Relaxed surfaces of Ca9Si4O18 (P21)

Miller indices refer to the conventional cell with roughly a = 15.4 Å, b = 5.0 Å, c = 11.7 Å, beta = 102.2°. A slab's termination, or an adsorbate's site, needn't be the most stable one. Unless it was free, the lattice is the bulk crystal's, which may come from another functional.

A (100) slab (18 Ca, 36 O and 8 Si atoms), relaxed in r2SCAN with the first 29 atoms held:
62
Lattice="5.0365 0 0 0 11.759 0 0 0 30.6994" pbc="T T F"
O 3.416 8.076 12.332
O 4.026 1.934 12.475
Ca 2.372 4.149 12.592
Ca 4.975 9.849 12.738
O 0.886 5.942 13.028
O 1.417 11.695 13.179
O 0.88 3.621 14.293
Si 0.237 5.157 14.322
O 3.643 5.16 14.312
Ca 2.417 7.299 14.382
Ca 4.997 1.384 14.46
O 1.434 9.409 14.455
Si 2.077 10.934 14.48
O 3.7 10.942 14.474
O 0.897 5.871 15.657
O 1.394 11.677 15.78
Ca 2.413 4.025 15.978
Ca 4.932 9.81 16.138
O 3.912 2.157 16.337
O 3.415 7.964 16.459
O 1.182 2.892 17.642
Si 4.595 2.9 17.636
Ca 2.479 0.692 17.656
O 3.952 4.425 17.662
Ca 4.936 6.535 17.734
O 1.125 8.675 17.804
Si 2.755 8.677 17.794
O 3.398 10.214 17.823
O 3.935 2.14 18.937
O 0.823 8.541 7.656
Ca 2.223 7.106 8.028
O 1.134 5.101 8.428
Ca 4.95 9.59 9.126
Ca 2.493 3.615 9.372
O 1.64 5.654 9.742
O 3.445 7.997 9.749
O 3.944 1.871 9.881
Ca 4.907 6.516 11.003
O 1.142 8.818 11.001
Si 2.77 8.793 11.012
O 3.405 10.325 10.957
O 1.248 2.645 11.083
Si 4.65 2.666 11.123
O 4.06 4.215 11.053
Ca 2.555 0.657 11.349
O 3.465 7.941 19.062
Ca 2.379 3.968 19.457
Ca 4.959 9.727 19.455
O 1.498 0.005 19.725
O 0.954 5.855 19.667
O 3.561 5.259 20.788
Ca 0.059 1.461 20.866
Si 0.107 5.219 20.928
Ca 2.466 7.201 20.952
O 0.695 3.714 21.143
O 1.633 9.467 21.081
Si 2.148 11.043 21.058
O 3.785 11.06 21.131
O 4.631 7.6 22.084
O 0.484 6.39 22.187
O 1.366 11.701 22.329
Ca 0.038 9.836 22.6

A (001) slab (18 Ca, 36 O and 8 Si atoms), relaxed in r2SCAN with the first 20 atoms held:
62
Lattice="5.0365 0 0 0 15.2387 0 0 0 26.5704" pbc="T T F"
O 1.66 5.958 11.207
O 1.417 13.936 11.598
Ca 2.53 0.635 11.918
Ca 0.043 4.229 12.146
O 1.394 11.391 12.132
Si 2.188 6.253 12.704
O 3.813 6.137 12.784
O 4.026 2.36 12.871
O 1.507 7.664 13.168
Ca 2.479 9.721 13.286
Ca 4.997 12.99 13.285
O 4.026 15.047 13.403
O 1.508 5.113 13.699
O 1.295 1.336 13.786
Si 4.706 1.219 13.866
Ca 2.561 3.244 14.424
O 3.912 11.321 14.438
Ca 0.012 6.838 14.652
O 3.935 8.775 14.972
O 4.178 1.514 15.363
O 3.127 1.617 7.536
Ca 2.687 12.03 8.039
O 3.319 14.118 8.112
Si 2.761 0.389 8.512
Ca 4.979 2.142 8.611
O 3.341 10.094 8.807
O 1.19 0.358 8.868
O 3.334 7.374 9.274
Ca 2.596 5.299 9.368
Si 2.773 8.849 9.727
O 1.316 12.262 9.655
O 4.556 4.354 9.847
Ca 4.921 14.135 9.831
O 3.591 0.744 9.939
O 1.174 8.875 9.884
O 0.853 3.704 9.978
Ca 4.943 10.631 10.435
Ca 4.954 7.403 10.959
Si 2.04 12.511 11.135
O 3.656 12.524 11.068
O 3.479 9.105 11.236
O 0.96 13.606 15.335
Si 4.559 10.2 15.436
O 1.137 10.187 15.503
Ca 2.435 0.07 15.612
Ca 2.425 12.08 16.135
O 3.371 3.768 16.593
O 1.073 6.729 16.631
O 2.038 3.118 16.723
Ca 2.403 8.576 16.74
O 3.692 13.836 16.686
Si 0.254 13.863 16.844
O 3.835 10.449 16.916
Ca 0.078 2.173 17.202
O 0.816 0.099 17.296
O 3.708 7.115 17.703
O 0.823 12.617 17.764
Ca 2.461 5.33 17.959
Si 0.243 7.083 18.059
O 0.801 8.593 18.458
Ca 0.169 10.681 18.531
O 0.609 5.855 19.035

A (101) slab (36 Ca, 72 O and 16 Si atoms), relaxed in r2SCAN with the first 58 atoms held:
124
Lattice="5.0365 0 0 0 21.1283 0 0 0 31.0207" pbc="T T F"
O 0.88 9.194 11.934
O 3.472 15.715 11.958
Ca 2.479 4.746 12.256
O 3.912 6.716 12.353
O 4.925 19.468 12.449
O 1.66 0.458 12.558
O 0.886 11.733 12.674
Ca 4.998 17.167 12.719
Si 0.237 10.264 13.038
O 3.643 10.272 13.033
O 1.112 19.012 13.237
O 1.507 2.956 13.275
Ca 2.413 8.293 13.415
Si 2.793 15.23 13.356
O 1.177 15.291 13.353
Si 2.188 1.52 13.654
O 3.416 13.737 13.684
O 3.813 1.466 13.784
O 1.182 6.317 13.797
Si 4.595 6.327 13.798
O 3.935 4.87 14.185
Ca 0.043 20.646 14.287
O 3.473 16.279 14.445
O 0.897 9.829 14.488
Ca 2.417 11.741 14.591
O 3.952 7.39 14.891
Ca 0.012 3.07 14.971
O 1.508 1.105 15.109
Ca 4.975 14.708 15.222
Ca 2.456 5.869 15.799
O 4.026 19.472 15.912
Ca 2.53 17.506 16.05
O 1.434 13.186 16.13
Ca 4.936 8.836 16.43
O 3.415 10.748 16.533
O 0.955 4.297 16.576
Ca 2.561 21.059 16.734
O 1.417 15.707 16.836
Si 2.077 14.25 17.222
O 3.7 14.26 17.224
O 1.295 19.111 17.236
O 0.898 6.84 17.337
Si 4.706 19.057 17.367
Ca 4.932 12.284 17.606
Si 0.275 5.347 17.665
O 3.695 5.286 17.668
O 4.026 17.62 17.745
O 3.63 1.565 17.784
O 1.125 10.304 17.988
Si 2.755 10.313 17.982
Ca 2.48 3.41 18.302
O 3.405 8.844 18.347
O 4.178 20.118 18.463
O 2.407 1.108 18.571
O 1.394 13.861 18.668
Ca 4.997 15.83 18.765
O 0.954 4.862 19.063
O 3.398 11.382 19.086
O 3.812 11.13 7.668
Ca 2.555 18.704 7.652
O 1.53 4.843 7.99
Ca 2.438 9.158 8.044
O 1.106 17.236 8.027
O 3.48 2.078 8.267
Ca 2.344 12.704 8.539
Ca 0.016 0.593 8.591
O 1.346 7.478 8.715
Ca 4.641 4.251 8.88
O 0.907 19.63 8.887
O 1.143 10.854 9.036
Si 1.948 5.971 9.058
Si 4.548 10.895 9.108
O 3.551 6.135 9.24
O 1.011 14.45 9.172
O 3.788 17.96 9.207
Si 0.365 18.071 9.226
O 3.871 9.527 9.714
O 1.219 1.843 9.82
Si 2.836 1.919 9.758
Ca 2.431 16.02 9.954
O 3.999 12.108 10.088
O 3.513 0.46 10.266
O 1.74 13.871 10.36
O 1.216 5.544 10.498
Ca 4.892 7.498 10.465
O 1.012 17.634 10.645
O 3.434 3.088 10.738
Ca 2.383 10.734 11.124
Ca 2.037 19.868 11.251
Ca 5.009 1.829 11.722
Ca 4.9 13.547 11.699
Ca 2.382 7.03 19.321
Ca 2.491 18.748 19.299
Ca 4.555 0.709 19.77
Ca 4.902 9.843 19.897
O 0.916 17.489 20.283
O 3.53 2.943 20.376
O 3.734 15.033 20.523
Ca 2.373 13.079 20.556
O 4.258 6.706 20.661
O 0.995 20.116 20.754
O 1.48 8.468 20.932
Ca 4.949 4.557 21.067
O 3.737 18.734 21.201
O 1.353 11.05 21.307
Si 0.317 18.657 21.263
Si 2.883 2.506 21.795
O 1.27 2.617 21.813
O 3.529 6.127 21.849
O 1.033 14.442 21.78
Si 2.03 9.682 21.913
O 3.661 9.723 21.984
Si 4.466 14.605 21.963
O 3.425 0.947 22.134
Ca 2.123 16.326 22.141
O 3.864 13.098 22.305
Ca 2.534 19.984 22.429
Ca 4.862 7.873 22.481
O 0.962 18.499 22.754
O 3.625 3.341 22.994
Ca 4.957 11.419 22.977
O 4.048 15.734 23.031
Ca 0.037 1.873 23.369
O 1.294 9.447 23.353

A (201) slab (36 Ca, 72 O and 16 Si atoms), relaxed in r2SCAN with the first 64 atoms held:
124
Lattice="5.0365 0 0 0 30.6128 0 0 0 29.4908" pbc="T T F"
O 1.507 28.19 11.719
O 3.952 2.284 12.074
O 4.026 12.904 12.051
O 4.178 15.503 12.066
O 3.935 30.279 12.076
O 4.925 23.523 12.173
Si 2.077 9.518 12.46
O 3.7 9.528 12.459
Si 2.188 26.91 12.472
O 3.813 26.894 12.612
O 3.415 5.96 12.745
O 3.472 19.777 12.717
Ca 4.595 17.608 12.935
Ca 4.998 21.38 13.056
O 1.112 23.296 13.055
Ca 4.936 4.092 13.164
Ca 2.372 14.783 13.231
Ca 0.012 28.759 13.32
Ca 2.456 1.064 13.359
Ca 4.932 7.729 13.362
Ca 4.997 11.457 13.518
Ca 0.043 25.154 13.623
O 1.394 9.535 13.957
O 1.508 26.904 13.985
O 1.177 19.746 14.175
Si 2.793 19.688 14.194
O 1.125 5.927 14.266
Si 2.755 5.934 14.258
O 0.88 13.493 14.46
O 0.886 16.137 14.484
O 0.955 30.375 14.533
O 0.898 2.416 14.577
O 3.416 18.34 14.914
O 3.405 4.618 15.007
O 3.398 7.262 15.031
O 3.473 20.993 14.958
Si 0.237 14.822 15.233
O 3.643 14.828 15.225
O 3.695 1.009 15.316
Si 0.275 1.068 15.297
O 3.912 11.221 15.533
O 4.026 24.464 15.505
Ca 2.561 26.214 15.867
Ca 2.479 9.298 15.973
Ca 2.413 13.026 16.129
Ca 4.975 19.691 16.131
Ca 2.53 22.609 16.171
Ca 4.89 5.973 16.26
Ca 2.417 16.664 16.327
O 3.63 28.072 16.436
Ca 2.48 29.988 16.435
Ca 2.077 3.148 16.556
O 0.897 14.795 16.746
O 0.954 0.979 16.774
O 1.295 24.475 16.879
O 1.182 11.227 17.032
Si 4.595 11.237 17.03
Si 4.706 24.458 17.019
O 2.407 27.845 17.317
O 1.66 5.253 17.425
O 1.507 7.851 17.439
O 1.434 18.472 17.417
O 1.417 21.09 17.414
O 4.026 23.178 17.772
Ca 2.481 4.961 7.731
Ca 2.537 21.693 7.785
O 1.077 3.536 8.53
O 1.164 20.232 8.544
O 1.025 6.062 8.861
O 0.996 22.784 8.859
O 3.768 4.68 9.43
O 3.818 21.283 9.407
Si 0.361 4.683 9.491
Si 0.395 21.36 9.468
O 3.83 0.903 9.829
O 4.034 14.123 9.783
Ca 2.626 15.798 10.15
Ca 2.451 2.708 10.272
Ca 2.398 29.748 10.543
Ca 2.543 12.29 10.614
Ca 2.576 19.697 10.645
O 3.536 17.725 10.663
Ca 2.354 6.441 10.882
O 0.954 4.488 10.999
O 0.93 21.187 10.988
Ca 1.791 23.626 10.975
O 1.314 14.181 11.184
O 1.162 0.963 11.265
Si 4.566 0.969 11.282
Si 4.715 14.165 11.282
O 2.277 17.527 11.492
O 1.48 8.16 11.733
O 1.485 10.874 11.744
O 1.711 25.603 11.672
O 4.003 9.882 17.746
O 3.999 12.596 17.758
O 4.229 25.765 17.818
O 4.795 3.229 17.999
Si 2.197 6.591 18.209
Si 2.048 19.787 18.209
O 3.681 19.792 18.225
O 3.832 6.575 18.307
O 3.472 16.267 18.491
Ca 4.31 27.742 18.515
O 3.448 30.182 18.503
Ca 4.873 14.314 18.609
Ca 0.058 1.058 18.846
O 1.018 3.031 18.828
Ca 0.024 8.466 18.877
Ca 4.916 21.62 18.947
Ca 4.97 18.048 19.219
Ca 0.108 4.958 19.341
O 1.516 6.633 19.708
O 1.312 19.853 19.661
Si 2.88 16.073 20
Si 2.914 30.008 20.023
O 1.25 16.076 20.06
O 1.3 30.086 20.084
O 3.543 14.694 20.63
O 3.514 28.584 20.631
O 3.683 0.523 20.947
O 3.595 17.22 20.96
Ca 0.019 29.675 21.706
Ca 4.999 15.795 21.76
